Relaxed structures from a DFT study of these cases:
- MoO2Cl2 adsorbed on a full inhibitor layer of 2,2,6,6-tetramethyl-3,5-heptanedione (enol) (bound by Hthd + OH* → C11H19O2* + H2O; 1.8 per nm²) on amorphous Al2O3 with 7.2 OH per nm²
- the reaction O-H* + MoO2Cl2 → O-MoO2Cl* + HCl at a full inhibitor layer of 2,2,6,6-tetramethyl-3,5-heptanedione (enol) (bound by Hthd + OH* → C11H19O2* + H2O; 1.8 per nm²) on amorphous Al2O3 with 7.2 OH per nm²
- the reaction [C11H19O2]* + MoO2Cl2 → Cl* + [C11H19O2]MoO2Cl* at a full inhibitor layer of 2,2,6,6-tetramethyl-3,5-heptanedione (enol) (bound by Hthd + OH* → C11H19O2* + H2O; 1.8 per nm²) on amorphous Al2O3 with 7.2 OH per nm²
- MoO2Cl2 adsorbed on a full inhibitor layer of 2,2,6,6-tetramethyl-3,5-heptanedione (enol) (bound by Hthd + OH* → C11H19O2* + H2O; 1.8 per nm²), less one molecule per cell, on amorphous Al2O3 with 7.2 OH per nm²
- the reaction O-H* + MoO2Cl2 → O-MoO2Cl* + HCl at a full inhibitor layer of 2,2,6,6-tetramethyl-3,5-heptanedione (enol) (bound by Hthd + OH* → C11H19O2* + H2O; 1.8 per nm²), less one molecule per cell, on amorphous Al2O3 with 7.2 OH per nm²
- the reaction [C11H19O2]* + MoO2Cl2 → Cl* + [C11H19O2]MoO2Cl* at a full inhibitor layer of 2,2,6,6-tetramethyl-3,5-heptanedione (enol) (bound by Hthd + OH* → C11H19O2* + H2O; 1.8 per nm²), less one molecule per cell, on amorphous Al2O3 with 7.2 OH per nm²

They can include metastable forms and reference structures, such as a clean host or a free molecule. Learned potentials proposed many of the starting structures, and made any amorphous part.

A slab (Al36C22Cl2H50MoO65), relaxed in r2SCAN+rVV10 with the first 52 atoms held:
176
Lattice="10.3634 0 0 -0.0736 10.699 0 0 0 32.5" pbc="T T F"
H 0.559 4.656 6
H 9.607 0.713 6.199
H 5.632 10.403 6.731
O 0.467 5.129 6.829
O 9.748 10.666 6.761
H 9.216 6.821 7.071
O 5.081 10.394 7.52
H 5.85 3.325 7.611
H 1.074 0.032 7.696
O 8.667 6.339 7.703
O 9.895 2.857 7.856
O 7.309 9.059 7.923
O 7.394 1.112 8.008
O 5.21 2.731 8.013
O 2.407 3.369 8.13
Al 9.449 4.684 8.081
Al 1.776 5.05 8.104
O 2.843 6.349 8.106
Al 8.641 10.293 8.097
O 1.708 0.529 8.281
Al 1.059 2.227 8.485
Al 5.694 1.061 8.626
O 7.882 4.029 8.639
O 9.609 8.793 8.656
Al 8.473 2.212 8.85
Al 5.698 9.097 8.78
Al 8.071 7.672 8.858
O 3.776 9.044 9.201
Al 3.864 3.176 9.336
O 0.419 4.942 9.326
O 9.387 0.712 9.424
Al 3.141 7.388 9.432
O 4.031 1.361 9.509
O 6.329 7.542 9.528
Al 2.936 10.63 9.5
O 5.972 10.427 9.972
Al 6.879 4.149 10.114
O 0.801 2.328 10.245
O 5.134 4.168 10.174
Al 10.305 8.272 10.16
O 1.593 7.613 10.329
O 9.011 7.104 10.36
O 7.605 2.534 10.503
O 2.728 4.054 10.619
Al 0.226 0.58 10.739
O 4.096 6.629 10.674
Al 0.954 4.024 10.781
O 1.936 10.629 10.955
O 7.274 5.504 11.122
Al 5.875 6.843 11.183
O 9.971 9.604 11.252
Al 4.009 4.947 11.604
Al 5.887 10.108 11.642
Al 8.882 5.941 11.719
O 10.069 4.563 11.959
Al 8.018 1.802 12.081
Al 2.006 7.278 12.099
O 9.75 1.32 12.214
O 6.379 8.441 12.19
O 4.387 10.51 12.521
O 6.889 0.542 12.567
O 2.494 5.657 12.583
O 5.223 5.97 12.604
O 4.515 3.541 12.738
O 0.296 7.447 12.695
Al 2.55 10.38 12.694
Al 10.095 9.134 12.893
O 2.748 8.53 13.109
O 7.645 3.074 13.203
O 2.312 1.42 13.331
O 8.632 5.946 13.527
O 0.887 10.222 13.532
Al 0.414 1.201 13.703
Al 6.014 3.316 13.748
Al 3.496 2.589 13.817
Al 9.705 4.422 13.816
Al 7.08 8.499 13.873
Al 5.344 0.223 14.045
O 8.823 8.659 13.96
O 0.298 2.918 14.339
Al 2.293 5.372 14.328
Al 5.149 6.139 14.303
O 5.058 1.897 14.495
Al 9.992 7.077 14.491
O 0.582 5.543 14.556
H 1.243 3.257 14.654
O 2.629 3.741 14.785
O 6.045 4.701 14.828
O 6.495 7.143 14.793
O 6.606 9.989 14.78
O 9.437 0.896 14.947
O 3.518 6.588 14.907
Al 2.844 8.325 15.007
O 3.865 9.95 14.978
Al 7.633 5.629 15.227
O 8.705 4.154 15.332
O 1.023 8.08 15.28
Al 9.127 2.512 15.748
Al 8.04 10.632 15.658
O 8.884 6.811 15.915
H 3.854 10.192 15.915
H 0.825 8.367 16.199
H 2.183 1.631 16.325
O 7.612 1.596 16.294
H 8.581 7.642 16.344
H 5.551 7.945 16.684
O 8.368 9.42 16.814
O 3.012 8.515 16.862
H 6.994 1.915 16.954
O 10.241 2.57 17.144
H 2.067 0.159 17.326
C 2.411 1.195 17.3
H 1.926 3.908 17.296
H 3.498 1.217 17.432
H 4.06 5.941 17.448
H 9.176 9.398 17.365
Cl 6.812 5.107 17.47
C 5.676 8.216 17.728
H 5.771 9.304 17.777
O 0.361 9.083 17.93
H 6.621 7.802 18.072
C 3.244 8.453 18.132
C 0.261 2.004 18.217
C 2.206 3.502 18.265
C 1.768 2.034 18.419
H 3.294 3.547 18.355
O 9.599 5.925 18.421
C 4.141 6.27 18.485
C 4.513 7.762 18.598
O 8.107 3.068 18.723
H 6.019 1.113 18.873
H 4.877 5.655 18.998
H 3.175 6.112 18.972
C 0.965 8.929 19.014
H 1.771 4.121 19.053
C 2.364 8.828 19.122
C 9.72 1.465 19.165
Mo 8.443 5.011 19.229
H 8.805 7.97 19.299
H 6.969 10.432 19.311
C 8.48 2.028 19.412
H 8.787 9.676 19.65
C 6.521 0.604 19.702
C 2.217 1.539 19.787
H 2.044 0.474 19.914
H 10.108 0.753 19.872
H 3.293 1.703 19.882
H 0.66 6.543 20
H 6.067 3.242 20.1
C 4.871 8.025 20.066
H 2.735 8.723 20.125
C 9.074 8.707 20.051
O 7.535 6.026 20.232
H 5.87 7.631 20.254
C 0.203 8.662 20.333
H 4.872 9.089 20.301
H 5.747 0.269 20.394
C 7.455 1.578 20.448
H 1.72 2.089 20.589
C 0.614 7.256 20.818
H 4.191 7.519 20.754
C 6.59 2.753 20.924
Cl 9.826 4.133 20.906
H 8.498 8.503 20.954
H 1.592 7.276 21.302
H 0.314 10.646 21.337
H 8.527 10.696 21.43
H 7.174 3.496 21.47
H 10.248 6.899 21.547
C 0.588 9.605 21.487
H 5.833 2.367 21.608
C 8.076 0.913 21.673
H 1.66 9.575 21.688
H 8.768 1.597 22.17
H 7.284 0.658 22.38
H 0.078 9.263 22.391

A slab (Al36C22H50O63), relaxed in r2SCAN+rVV10 with the first 52 atoms held:
171
Lattice="10.3634 0 0 -0.0736 10.699 0 0 0 30" pbc="T T F"
H 0.559 4.656 6
H 9.607 0.713 6.199
H 5.632 10.403 6.731
O 0.467 5.129 6.829
O 9.748 10.666 6.761
H 9.216 6.821 7.071
O 5.081 10.394 7.52
H 5.85 3.325 7.611
H 1.074 0.032 7.696
O 8.667 6.339 7.703
O 9.895 2.857 7.856
O 7.309 9.059 7.923
O 7.394 1.112 8.008
O 5.21 2.731 8.013
O 2.407 3.369 8.13
Al 9.449 4.684 8.081
Al 1.776 5.05 8.104
O 2.843 6.349 8.106
Al 8.641 10.293 8.097
O 1.708 0.529 8.281
Al 1.059 2.227 8.485
Al 5.694 1.061 8.626
O 7.882 4.029 8.639
O 9.609 8.793 8.656
Al 8.473 2.212 8.85
Al 5.698 9.097 8.78
Al 8.071 7.672 8.858
O 3.776 9.044 9.201
Al 3.864 3.176 9.336
O 0.419 4.942 9.326
O 9.387 0.712 9.424
Al 3.141 7.388 9.432
O 4.031 1.361 9.509
O 6.329 7.542 9.528
Al 2.936 10.63 9.5
O 5.972 10.427 9.972
Al 6.879 4.149 10.114
O 0.801 2.328 10.245
O 5.134 4.168 10.174
Al 10.305 8.272 10.16
O 1.593 7.613 10.329
O 9.011 7.104 10.36
O 7.605 2.534 10.503
O 2.728 4.054 10.619
Al 0.226 0.58 10.739
O 4.096 6.629 10.674
Al 0.954 4.024 10.781
O 1.936 10.629 10.955
O 7.274 5.504 11.122
Al 5.875 6.843 11.183
O 9.971 9.604 11.252
Al 4.009 4.947 11.604
Al 5.894 10.114 11.635
Al 8.886 5.929 11.696
O 10.063 4.58 11.933
Al 8.011 1.825 12.089
Al 2.002 7.28 12.092
O 9.723 1.298 12.222
O 6.392 8.441 12.166
O 4.393 10.504 12.496
O 6.878 0.56 12.577
O 2.496 5.664 12.585
O 5.236 5.968 12.618
O 4.537 3.559 12.749
O 0.299 7.457 12.707
Al 2.551 10.406 12.704
Al 10.106 9.148 12.897
O 2.737 8.547 13.085
O 7.623 3.135 13.163
O 2.358 1.409 13.354
O 8.655 5.942 13.512
O 0.864 10.256 13.562
Al 0.373 1.239 13.74
Al 3.514 2.602 13.825
Al 6.019 3.332 13.776
Al 9.733 4.378 13.805
Al 7.083 8.495 13.835
Al 5.351 0.241 14.009
O 8.828 8.674 13.973
O 0.435 2.984 14.088
Al 2.305 5.376 14.331
Al 5.152 6.128 14.32
O 5.076 1.905 14.497
H 1.286 3.268 14.547
Al 10.024 7.071 14.497
O 0.589 5.537 14.569
O 6.581 9.954 14.738
O 2.746 3.789 14.826
O 6.528 7.129 14.753
O 6.078 4.71 14.922
O 3.53 6.608 14.896
O 3.824 9.99 14.928
O 9.407 1.052 15.023
Al 2.857 8.339 14.953
Al 7.682 5.625 15.069
O 8.712 4.13 15.322
O 1.053 8.068 15.266
Al 8.048 10.629 15.553
H 3.765 10.284 15.847
O 8.865 6.761 15.942
Al 8.93 2.575 16.133
O 7.419 1.473 16.223
H 0.869 8.33 16.207
H 2.438 1.631 16.298
H 8.528 7.618 16.288
H 5.5 7.283 16.695
O 8.374 9.421 16.735
O 3.154 8.492 16.809
H 6.727 1.621 16.868
O 0.243 2.48 16.906
H 2.625 3.963 17.201
H 9.226 9.345 17.197
H 5.413 9.682 17.187
C 2.639 1.241 17.294
H 2.186 0.25 17.386
H 3.723 1.15 17.418
C 5.467 7.009 17.744
O 0.411 8.759 17.727
O 8.267 3.164 17.824
H 4.957 6.048 17.853
C 3.312 8.203 18.049
C 0.604 2.408 18.13
H 6.498 6.903 18.091
C 2.764 3.577 18.211
C 5.428 9.463 18.256
C 2.097 2.196 18.362
H 3.839 3.476 18.393
C 4.76 8.107 18.54
H 6.476 9.437 18.556
H 8.55 7.772 18.82
C 0.906 8.305 18.782
H 4.917 10.262 18.802
H 2.361 4.292 18.933
C 8.75 2.965 18.985
H 6.574 4.545 18.976
C 2.284 8.035 18.962
H 6.197 2.073 19.067
C 10.076 2.572 19.195
H 8.789 9.417 19.397
H 10.189 5.916 19.514
C 2.409 1.625 19.746
C 8.909 8.365 19.662
H 3.486 1.453 19.82
H 1.907 0.669 19.907
C 6.74 2.002 20.012
C 7.037 4.486 19.96
H 2.572 7.735 19.954
C 4.895 7.8 20.031
C -0.006 8.037 19.997
H 7.225 1.024 20.061
C 7.762 3.147 20.136
H 7.728 5.326 20.062
H 0.074 2.457 20.201
H 4.462 6.829 20.284
H 5.955 7.762 20.283
C 0.101 6.548 20.363
H 2.135 2.311 20.549
H 8.282 8.155 20.532
H 6.258 4.588 20.718
H 1.11 6.273 20.674
H 4.428 8.566 20.655
H 6.014 2.067 20.825
H 0.336 9.962 20.953
H 9.784 6.328 21.191
C 0.426 8.9 21.192
C 8.421 3.088 21.511
H 1.454 8.706 21.499
H 9.194 3.852 21.617
H 8.869 2.111 21.706
H 10.136 8.692 22.044
H 7.667 3.264 22.281

A slab (Al36C11Cl2H32MoO64), relaxed in r2SCAN+rVV10 with the first 52 atoms held:
146
Lattice="10.3634 0 0 -0.0736 10.699 0 0 0 27.5" pbc="T T F"
H 0.559 4.656 6
H 9.607 0.713 6.199
H 5.632 10.403 6.731
O 0.467 5.129 6.829
O 9.748 10.666 6.761
H 9.216 6.821 7.071
O 5.081 10.394 7.52
H 5.85 3.325 7.611
H 1.074 0.032 7.696
O 8.667 6.339 7.703
O 9.895 2.857 7.856
O 7.309 9.059 7.923
O 7.394 1.112 8.008
O 5.21 2.731 8.013
O 2.407 3.369 8.13
Al 9.449 4.684 8.081
Al 1.776 5.05 8.104
O 2.843 6.349 8.106
Al 8.641 10.293 8.097
O 1.708 0.529 8.281
Al 1.059 2.227 8.485
Al 5.694 1.061 8.626
O 7.882 4.029 8.639
O 9.609 8.793 8.656
Al 8.473 2.212 8.85
Al 5.698 9.097 8.78
Al 8.071 7.672 8.858
O 3.776 9.044 9.201
Al 3.864 3.176 9.336
O 0.419 4.942 9.326
O 9.387 0.712 9.424
Al 3.141 7.388 9.432
O 4.031 1.361 9.509
O 6.329 7.542 9.528
Al 2.936 10.63 9.5
O 5.972 10.427 9.972
Al 6.879 4.149 10.114
O 0.801 2.328 10.245
O 5.134 4.168 10.174
Al 10.305 8.272 10.16
O 1.593 7.613 10.329
O 9.011 7.104 10.36
O 7.605 2.534 10.503
O 2.728 4.054 10.619
Al 0.226 0.58 10.739
O 4.096 6.629 10.674
Al 0.954 4.024 10.781
O 1.936 10.629 10.955
O 7.274 5.504 11.122
Al 5.875 6.843 11.183
O 9.971 9.604 11.252
Al 4.009 4.947 11.604
Al 5.893 10.111 11.639
Al 8.886 5.93 11.698
O 10.061 4.581 11.929
Al 8.01 1.821 12.09
Al 1.993 7.276 12.083
O 9.724 1.299 12.212
O 6.401 8.444 12.183
O 4.4 10.498 12.523
O 6.88 0.552 12.578
O 2.492 5.663 12.569
O 5.23 5.978 12.63
O 4.538 3.554 12.745
O 0.285 7.444 12.679
Al 2.552 10.419 12.687
Al 10.109 9.14 12.895
O 7.62 3.145 13.141
O 2.715 8.562 13.071
O 2.382 1.39 13.37
O 8.651 5.936 13.516
O 0.851 10.262 13.575
Al 0.353 1.249 13.742
Al 3.54 2.583 13.835
Al 6.024 3.342 13.764
Al 9.735 4.366 13.8
Al 7.094 8.497 13.861
Al 5.4 0.229 14.028
O 8.847 8.649 13.99
O 0.466 2.992 14.054
Al 2.312 5.361 14.31
Al 5.158 6.144 14.342
O 5.114 1.899 14.495
H 1.321 3.266 14.517
Al 9.989 7.048 14.47
O 0.601 5.55 14.558
O 2.757 3.782 14.812
O 6.533 7.137 14.783
O 6.667 9.981 14.772
O 6.075 4.71 14.916
O 3.51 6.616 14.87
Al 2.863 8.348 14.912
O 9.361 1.1 14.979
O 3.961 9.876 14.986
Al 7.675 5.608 15.09
O 0.996 8.109 15.24
O 8.717 4.103 15.299
Al 8.118 10.629 15.612
H 0.605 8.804 15.791
O 8.885 6.714 15.942
H 4.132 10.047 15.93
Al 8.949 2.588 16.204
H 2.622 1.744 16.294
H 8.615 7.565 16.343
O 7.568 1.374 16.514
O 8.784 9.397 16.668
O 2.985 8.379 16.826
O 0.236 2.339 16.937
H 6.894 1.482 17.186
H 3.16 4.099 17.157
H 2.252 7.872 17.198
C 2.687 1.408 17.328
H 2.092 0.496 17.428
O 5.36 6.979 17.494
O 5.091 9.72 17.515
H 3.728 1.164 17.551
H 8.804 9.577 17.61
O 8.36 3.427 17.795
C 0.779 2.908 17.958
C 3.136 3.721 18.18
Mo 4.544 8.262 18.216
C 2.211 2.497 18.287
H 4.153 3.428 18.454
H 8.429 6.628 18.505
H 6.498 4.958 18.588
C 9.072 3.981 18.696
C 0.097 3.802 18.774
H 2.826 4.526 18.849
C 8.748 6.299 19.495
Cl 2.635 7.586 19.487
H 0.635 4.276 19.58
C 6.837 4.68 19.586
H 9.828 6.44 19.57
C 2.253 1.945 19.722
C 8.349 4.833 19.734
H 1.566 1.103 19.841
H 6.526 3.65 19.774
H 3.263 1.59 19.94
H 8.261 6.928 20.242
Cl 5.637 8.472 20.235
H 6.334 5.329 20.306
H 1.996 2.705 20.46
C 8.761 4.417 21.154
H 8.561 3.358 21.329
H 9.817 4.603 21.348
H 8.183 4.997 21.876

A slab (Al36C11Cl2H32MoO64), relaxed in r2SCAN+rVV10 with the first 52 atoms held:
146
Lattice="10.3634 0 0 -0.0736 10.699 0 0 0 27.5" pbc="T T F"
H 0.559 4.656 6
H 9.607 0.713 6.199
H 5.632 10.403 6.731
O 0.467 5.129 6.829
O 9.748 10.666 6.761
H 9.216 6.821 7.071
O 5.081 10.394 7.52
H 5.85 3.325 7.611
H 1.074 0.032 7.696
O 8.667 6.339 7.703
O 9.895 2.857 7.856
O 7.309 9.059 7.923
O 7.394 1.112 8.008
O 5.21 2.731 8.013
O 2.407 3.369 8.13
Al 9.449 4.684 8.081
Al 1.776 5.05 8.104
O 2.843 6.349 8.106
Al 8.641 10.293 8.097
O 1.708 0.529 8.281
Al 1.059 2.227 8.485
Al 5.694 1.061 8.626
O 7.882 4.029 8.639
O 9.609 8.793 8.656
Al 8.473 2.212 8.85
Al 5.698 9.097 8.78
Al 8.071 7.672 8.858
O 3.776 9.044 9.201
Al 3.864 3.176 9.336
O 0.419 4.942 9.326
O 9.387 0.712 9.424
Al 3.141 7.388 9.432
O 4.031 1.361 9.509
O 6.329 7.542 9.528
Al 2.936 10.63 9.5
O 5.972 10.427 9.972
Al 6.879 4.149 10.114
O 0.801 2.328 10.245
O 5.134 4.168 10.174
Al 10.305 8.272 10.16
O 1.593 7.613 10.329
O 9.011 7.104 10.36
O 7.605 2.534 10.503
O 2.728 4.054 10.619
Al 0.226 0.58 10.739
O 4.096 6.629 10.674
Al 0.954 4.024 10.781
O 1.936 10.629 10.955
O 7.274 5.504 11.122
Al 5.875 6.843 11.183
O 9.971 9.604 11.252
Al 4.009 4.947 11.604
Al 5.891 10.108 11.64
Al 8.882 5.928 11.694
O 10.06 4.583 11.926
Al 8.006 1.817 12.088
Al 2.004 7.288 12.082
O 9.716 1.289 12.231
O 6.395 8.439 12.187
O 4.4 10.502 12.522
O 6.88 0.547 12.58
O 2.494 5.67 12.559
O 5.238 5.973 12.622
O 4.538 3.557 12.745
O 0.312 7.469 12.704
Al 2.55 10.426 12.695
Al 10.104 9.156 12.899
O 7.618 3.134 13.146
O 2.736 8.564 13.072
O 2.383 1.392 13.377
O 8.655 5.953 13.504
O 0.851 10.267 13.576
Al 0.338 1.244 13.774
Al 3.539 2.584 13.835
Al 6.024 3.34 13.765
Al 9.74 4.369 13.796
Al 7.094 8.494 13.866
Al 5.394 0.231 14.029
O 8.842 8.653 13.98
O 0.462 2.989 14.055
Al 2.311 5.36 14.294
Al 5.168 6.131 14.326
O 5.11 1.902 14.496
H 1.319 3.265 14.511
O 0.6 5.541 14.548
Al 10.018 7.065 14.47
O 2.757 3.786 14.803
O 6.525 7.138 14.806
O 6.651 9.972 14.772
O 6.085 4.712 14.913
O 3.528 6.593 14.86
Al 2.899 8.343 14.902
O 3.93 9.906 14.992
O 9.384 1.111 15.076
Al 7.69 5.63 15.077
O 8.708 4.128 15.278
O 1.069 8.077 15.255
Al 8.095 10.625 15.637
O 8.91 6.741 15.928
H 4.067 10.136 15.933
Al 8.794 2.633 16.223
H 0.851 8.343 16.163
H 8.628 7.587 16.342
O 7.459 1.374 16.448
H 2.514 2.545 16.738
O 8.578 9.363 16.729
O 3.192 8.217 16.804
H 2.021 5.064 16.963
H 3.005 7.295 17.025
H 6.732 1.488 17.063
O 10.33 2.661 17.181
H 9.132 9.566 17.486
O 7.848 3.509 17.643
O 4.341 10.389 17.674
C 2.541 2.439 17.82
H 6.927 6.473 17.808
C 2.259 4.935 18.021
H 2.128 1.467 18.093
H 3.583 2.471 18.146
C 0.281 3.477 18.133
H 3.343 4.993 18.148
H 5.637 4.378 18.284
C 1.757 3.557 18.504
Cl 1.024 8.925 18.528
C 8.347 4.223 18.571
H 1.789 5.743 18.586
Mo 3.404 9.283 18.579
C 9.726 4.274 18.806
C 7.355 6.47 18.815
H 8.357 6.898 18.764
O 4.369 8.077 19.242
C 5.969 4.452 19.32
C 7.375 5.048 19.406
H 6.724 7.111 19.432
H 10.092 4.918 19.589
H 5.933 3.451 19.757
H 5.273 5.092 19.865
C 1.948 3.449 20.024
H 3.016 3.467 20.251
H 1.541 2.51 20.402
Cl 3.018 10.551 20.454
H 1.478 4.273 20.562
C 7.811 5.123 20.874
H 8.735 5.689 21.001
H 7.956 4.128 21.299
H 7.037 5.631 21.451

A slab (Al36C11Cl2H32MoO64), relaxed in r2SCAN+rVV10 with the first 52 atoms held:
146
Lattice="10.3634 0 0 -0.0736 10.699 0 0 0 27.5" pbc="T T F"
H 0.559 4.656 6
H 9.607 0.713 6.199
H 5.632 10.403 6.731
O 0.467 5.129 6.829
O 9.748 10.666 6.761
H 9.216 6.821 7.071
O 5.081 10.394 7.52
H 5.85 3.325 7.611
H 1.074 0.032 7.696
O 8.667 6.339 7.703
O 9.895 2.857 7.856
O 7.309 9.059 7.923
O 7.394 1.112 8.008
O 5.21 2.731 8.013
O 2.407 3.369 8.13
Al 9.449 4.684 8.081
Al 1.776 5.05 8.104
O 2.843 6.349 8.106
Al 8.641 10.293 8.097
O 1.708 0.529 8.281
Al 1.059 2.227 8.485
Al 5.694 1.061 8.626
O 7.882 4.029 8.639
O 9.609 8.793 8.656
Al 8.473 2.212 8.85
Al 5.698 9.097 8.78
Al 8.071 7.672 8.858
O 3.776 9.044 9.201
Al 3.864 3.176 9.336
O 0.419 4.942 9.326
O 9.387 0.712 9.424
Al 3.141 7.388 9.432
O 4.031 1.361 9.509
O 6.329 7.542 9.528
Al 2.936 10.63 9.5
O 5.972 10.427 9.972
Al 6.879 4.149 10.114
O 0.801 2.328 10.245
O 5.134 4.168 10.174
Al 10.305 8.272 10.16
O 1.593 7.613 10.329
O 9.011 7.104 10.36
O 7.605 2.534 10.503
O 2.728 4.054 10.619
Al 0.226 0.58 10.739
O 4.096 6.629 10.674
Al 0.954 4.024 10.781
O 1.936 10.629 10.955
O 7.274 5.504 11.122
Al 5.875 6.843 11.183
O 9.971 9.604 11.252
Al 4.009 4.947 11.604
Al 5.894 10.107 11.637
Al 8.886 5.93 11.697
O 10.063 4.582 11.932
Al 8.007 1.822 12.091
Al 1.994 7.277 12.084
O 9.723 1.299 12.216
O 6.404 8.442 12.181
O 4.401 10.5 12.516
O 6.879 0.55 12.58
O 2.494 5.665 12.572
O 5.231 5.978 12.632
O 4.534 3.555 12.743
O 0.287 7.448 12.683
Al 2.555 10.421 12.689
Al 10.11 9.144 12.896
O 7.61 3.142 13.141
O 2.717 8.563 13.072
O 2.38 1.394 13.367
O 8.654 5.941 13.515
O 0.852 10.263 13.578
Al 0.352 1.25 13.744
Al 3.537 2.586 13.834
Al 6.019 3.345 13.765
Al 9.746 4.374 13.804
Al 7.095 8.496 13.859
Al 5.402 0.235 14.02
O 8.848 8.656 13.995
O 0.468 2.993 14.062
Al 2.315 5.365 14.315
Al 5.156 6.147 14.344
O 5.11 1.902 14.494
H 1.323 3.266 14.524
Al 9.99 7.053 14.474
O 0.604 5.554 14.562
O 2.762 3.787 14.815
O 6.535 7.136 14.781
O 6.659 9.977 14.768
O 6.071 4.711 14.92
O 3.51 6.623 14.876
Al 2.864 8.357 14.913
O 9.366 1.097 14.991
O 3.941 9.901 14.971
Al 7.674 5.608 15.088
O 0.998 8.111 15.248
O 8.714 4.104 15.292
Al 8.11 10.625 15.609
H 0.606 8.811 15.792
O 8.884 6.715 15.944
H 4.079 10.111 15.912
Al 8.931 2.589 16.2
H 2.616 1.832 16.343
H 8.61 7.566 16.343
O 7.549 1.373 16.497
O 8.753 9.391 16.678
O 2.998 8.416 16.824
O 0.209 2.371 16.961
H 6.854 1.481 17.148
H 3.031 4.209 17.158
H 2.271 7.913 17.215
C 2.681 1.502 17.379
H 2.108 0.577 17.483
O 5.398 7.09 17.507
O 5.082 9.831 17.504
H 3.726 1.287 17.612
H 8.739 9.559 17.622
O 8.301 3.434 17.775
C 0.723 2.942 17.997
C 3.041 3.849 18.188
Mo 4.565 8.369 18.219
C 2.169 2.587 18.326
H 4.073 3.603 18.448
H 6.417 4.958 18.515
H 8.358 6.626 18.499
C 8.984 3.98 18.703
C 0.006 3.807 18.817
H 2.706 4.648 18.851
C 6.721 4.678 19.523
C 8.638 6.295 19.501
Cl 2.668 7.727 19.524
H 0.52 4.277 19.641
H 9.714 6.434 19.619
H 6.403 3.648 19.699
C 8.228 4.827 19.721
C 2.252 2.065 19.771
H 1.61 1.192 19.913
H 3.281 1.767 19.986
H 6.194 5.326 20.228
H 8.122 6.925 20.229
Cl 5.685 8.606 20.219
H 1.963 2.825 20.498
C 8.595 4.404 21.152
H 8.386 3.345 21.316
H 9.645 4.585 21.381
H 7.995 4.982 21.859

A slab (Al36C11H32O62), relaxed in r2SCAN+rVV10 with the first 52 atoms held:
141
Lattice="10.3634 0 0 -0.0736 10.699 0 0 0 30" pbc="T T F"
H 0.559 4.656 6
H 9.607 0.713 6.199
H 5.632 10.403 6.731
O 0.467 5.129 6.829
O 9.748 10.666 6.761
H 9.216 6.821 7.071
O 5.081 10.394 7.52
H 5.85 3.325 7.611
H 1.074 0.032 7.696
O 8.667 6.339 7.703
O 9.895 2.857 7.856
O 7.309 9.059 7.923
O 7.394 1.112 8.008
O 5.21 2.731 8.013
O 2.407 3.369 8.13
Al 9.449 4.684 8.081
Al 1.776 5.05 8.104
O 2.843 6.349 8.106
Al 8.641 10.293 8.097
O 1.708 0.529 8.281
Al 1.059 2.227 8.485
Al 5.694 1.061 8.626
O 7.882 4.029 8.639
O 9.609 8.793 8.656
Al 8.473 2.212 8.85
Al 5.698 9.097 8.78
Al 8.071 7.672 8.858
O 3.776 9.044 9.201
Al 3.864 3.176 9.336
O 0.419 4.942 9.326
O 9.387 0.712 9.424
Al 3.141 7.388 9.432
O 4.031 1.361 9.509
O 6.329 7.542 9.528
Al 2.936 10.63 9.5
O 5.972 10.427 9.972
Al 6.879 4.149 10.114
O 0.801 2.328 10.245
O 5.134 4.168 10.174
Al 10.305 8.272 10.16
O 1.593 7.613 10.329
O 9.011 7.104 10.36
O 7.605 2.534 10.503
O 2.728 4.054 10.619
Al 0.226 0.58 10.739
O 4.096 6.629 10.674
Al 0.954 4.024 10.781
O 1.936 10.629 10.955
O 7.274 5.504 11.122
Al 5.875 6.843 11.183
O 9.971 9.604 11.252
Al 4.009 4.947 11.604
Al 5.893 10.116 11.64
Al 8.887 5.931 11.693
O 10.054 4.573 11.926
Al 8.013 1.818 12.086
Al 1.995 7.28 12.087
O 9.725 1.299 12.219
O 6.386 8.44 12.183
O 4.398 10.513 12.505
O 6.889 0.551 12.581
O 2.492 5.665 12.573
O 5.238 5.974 12.627
O 4.537 3.558 12.744
O 0.28 7.443 12.679
Al 2.554 10.409 12.696
Al 10.1 9.141 12.899
O 2.724 8.552 13.077
O 7.632 3.141 13.151
O 2.368 1.398 13.361
O 8.638 5.936 13.509
O 0.855 10.255 13.562
Al 0.367 1.234 13.741
Al 3.53 2.588 13.827
Al 6.025 3.338 13.76
Al 9.717 4.347 13.787
Al 7.073 8.487 13.858
Al 5.365 0.23 14.035
O 8.822 8.65 13.977
O 0.44 2.972 14.087
Al 2.298 5.367 14.315
Al 5.15 6.134 14.333
O 5.107 1.911 14.494
H 1.304 3.264 14.521
O 0.578 5.515 14.541
Al 9.992 7.035 14.452
O 2.741 3.779 14.812
O 6.518 7.132 14.81
O 6.632 9.965 14.768
O 6.075 4.705 14.918
O 3.52 6.589 14.892
Al 2.862 8.347 14.943
O 3.922 9.967 14.932
O 9.38 1.068 15.01
Al 7.675 5.612 15.079
O 1.002 8.048 15.186
O 8.707 4.11 15.301
Al 8.086 10.616 15.588
O 8.889 6.726 15.939
H 3.947 10.038 15.902
H 0.887 8.279 16.116
Al 8.916 2.574 16.159
H 8.601 7.583 16.316
O 7.498 1.403 16.407
H 2.622 1.869 16.417
O 2.986 8.595 16.728
O 8.557 9.394 16.745
O 0.183 2.385 16.986
H 6.816 1.557 17.061
H 2.991 4.274 17.135
H 3.164 7.817 17.256
C 2.67 1.582 17.466
H 9.087 9.658 17.497
H 2.121 0.647 17.593
H 3.716 1.399 17.726
O 8.246 3.379 17.753
C 0.674 3.016 17.987
H 6.514 5.131 18.075
C 2.979 3.963 18.18
H 7.667 6.477 18.182
C 2.122 2.697 18.357
H 4.007 3.74 18.479
C 8.907 4.028 18.628
C 10.294 3.918 18.755
H 2.616 4.785 18.8
C 7.108 5.739 18.76
H 6.427 6.274 19.425
H 0.432 4.455 19.543
C 8.057 4.858 19.587
C 2.178 2.241 19.824
H 6.607 3.248 19.773
H 1.543 1.368 19.989
H 9.532 6.417 19.951
H 3.205 1.964 20.074
C 7.228 3.868 20.421
H 1.864 3.028 20.51
C 8.888 5.74 20.515
H 7.873 3.215 21.013
H 6.575 4.416 21.104
H 8.221 6.346 21.132
H 9.511 5.148 21.189
